Relaxed structures: I4/mmm Sr2TiO4(001) on Amm2 BaTiO3(100)

1 cell of Sr2TiO4(001) on 1 of BaTiO3(100), with [100] along [011]; the film is strained by +3.5% and +3.3% in the plane and −1.9% along its normal. The learned potential PET-MAD placed the film on the substrate, for up to three pairs of terminations. DFT then relaxed up to 6 Å on each side of the interface, with the rest of the substrate held and the rest of the film rigid, and the same atoms of each slab alone.

The interface (5 Ba, 27 O, 6 Sr and 8 Ti atoms), relaxed in r2SCAN+rVV10:
46
Lattice="4.0134 0 0 0.0106 4.0134 0 0 0 50.4" pbc="T T F"
O 2.067 2.065 7.267
Ba 0.015 4.011 7.314
O 2.048 0.068 9.173
O 0.071 2.046 9.173
Ti 1.984 1.973 9.159
Ba 0.006 0.003 11.21
O 2.067 2.062 11.201
O 2.055 0.081 13.172
Ti 1.97 1.965 13.172
O 0.087 2.055 13.172
Ba 0.005 0.005 15.157
O 2.067 2.062 15.157
O 2.055 0.081 17.143
Ti 1.97 1.965 17.143
O 0.087 2.055 17.143
Ba 0.005 0.005 19.129
O 2.067 2.062 19.129
O 2.055 0.088 21.115
Ti 1.965 1.96 21.114
O 0.093 2.055 21.115
Ba 0.004 0.004 23.096
O 2.072 2.066 23.094
O 2.056 0.086 25.112
Ti 1.964 1.959 25.089
O 0.092 2.055 25.112
O 2.11 2.104 26.993
Sr 3.994 3.984 26.96
O 2.047 0.077 28.905
O 0.083 2.046 28.905
Ti 1.971 1.966 28.94
Sr 4.014 4.003 30.634
O 2.1 2.094 30.848
O 0.033 0.031 33.091
Sr 2.045 2.037 33.274
Ti 0.033 0.031 35.044
O 2.039 0.029 35.044
O 0.038 2.038 35.043
Sr 2.045 2.037 36.814
O 0.033 0.031 36.997
O 1.965 2.007 39.26
Sr 0.092 0.057 39.432
O 2.051 0.013 41.22
O 4.011 2.042 41.219
Ti 2.128 2.084 41.231
Sr 0.162 0.075 42.94
O 1.919 1.999 43.125

The strained slab of I4/mmm Sr2TiO4(001) alone (12 O, 6 Sr and 3 Ti atoms), relaxed in r2SCAN+rVV10:
21
Lattice="4.0134 0 0 0.0106 4.0134 0 0 0 30.24" pbc="T T F"
O 2.13 2.111 7.045
Sr 3.971 3.968 7.24
Ti 1.981 1.976 8.942
O 2.03 0.058 8.951
O 0.068 2.028 8.952
Sr 4.012 4.002 10.743
O 2.106 2.092 10.911
O 0.036 0.03 13.168
Sr 2.048 2.036 13.35
Ti 0.036 0.03 15.121
O 2.043 0.029 15.12
O 0.041 2.037 15.12
Sr 2.048 2.036 16.89
O 0.036 0.03 17.073
O 1.968 2.007 19.336
Sr 0.095 0.056 19.508
O 2.055 0.012 21.297
O 4.014 2.041 21.295
Ti 2.131 2.083 21.307
Sr 0.166 0.074 23.017
O 1.923 1.998 23.202
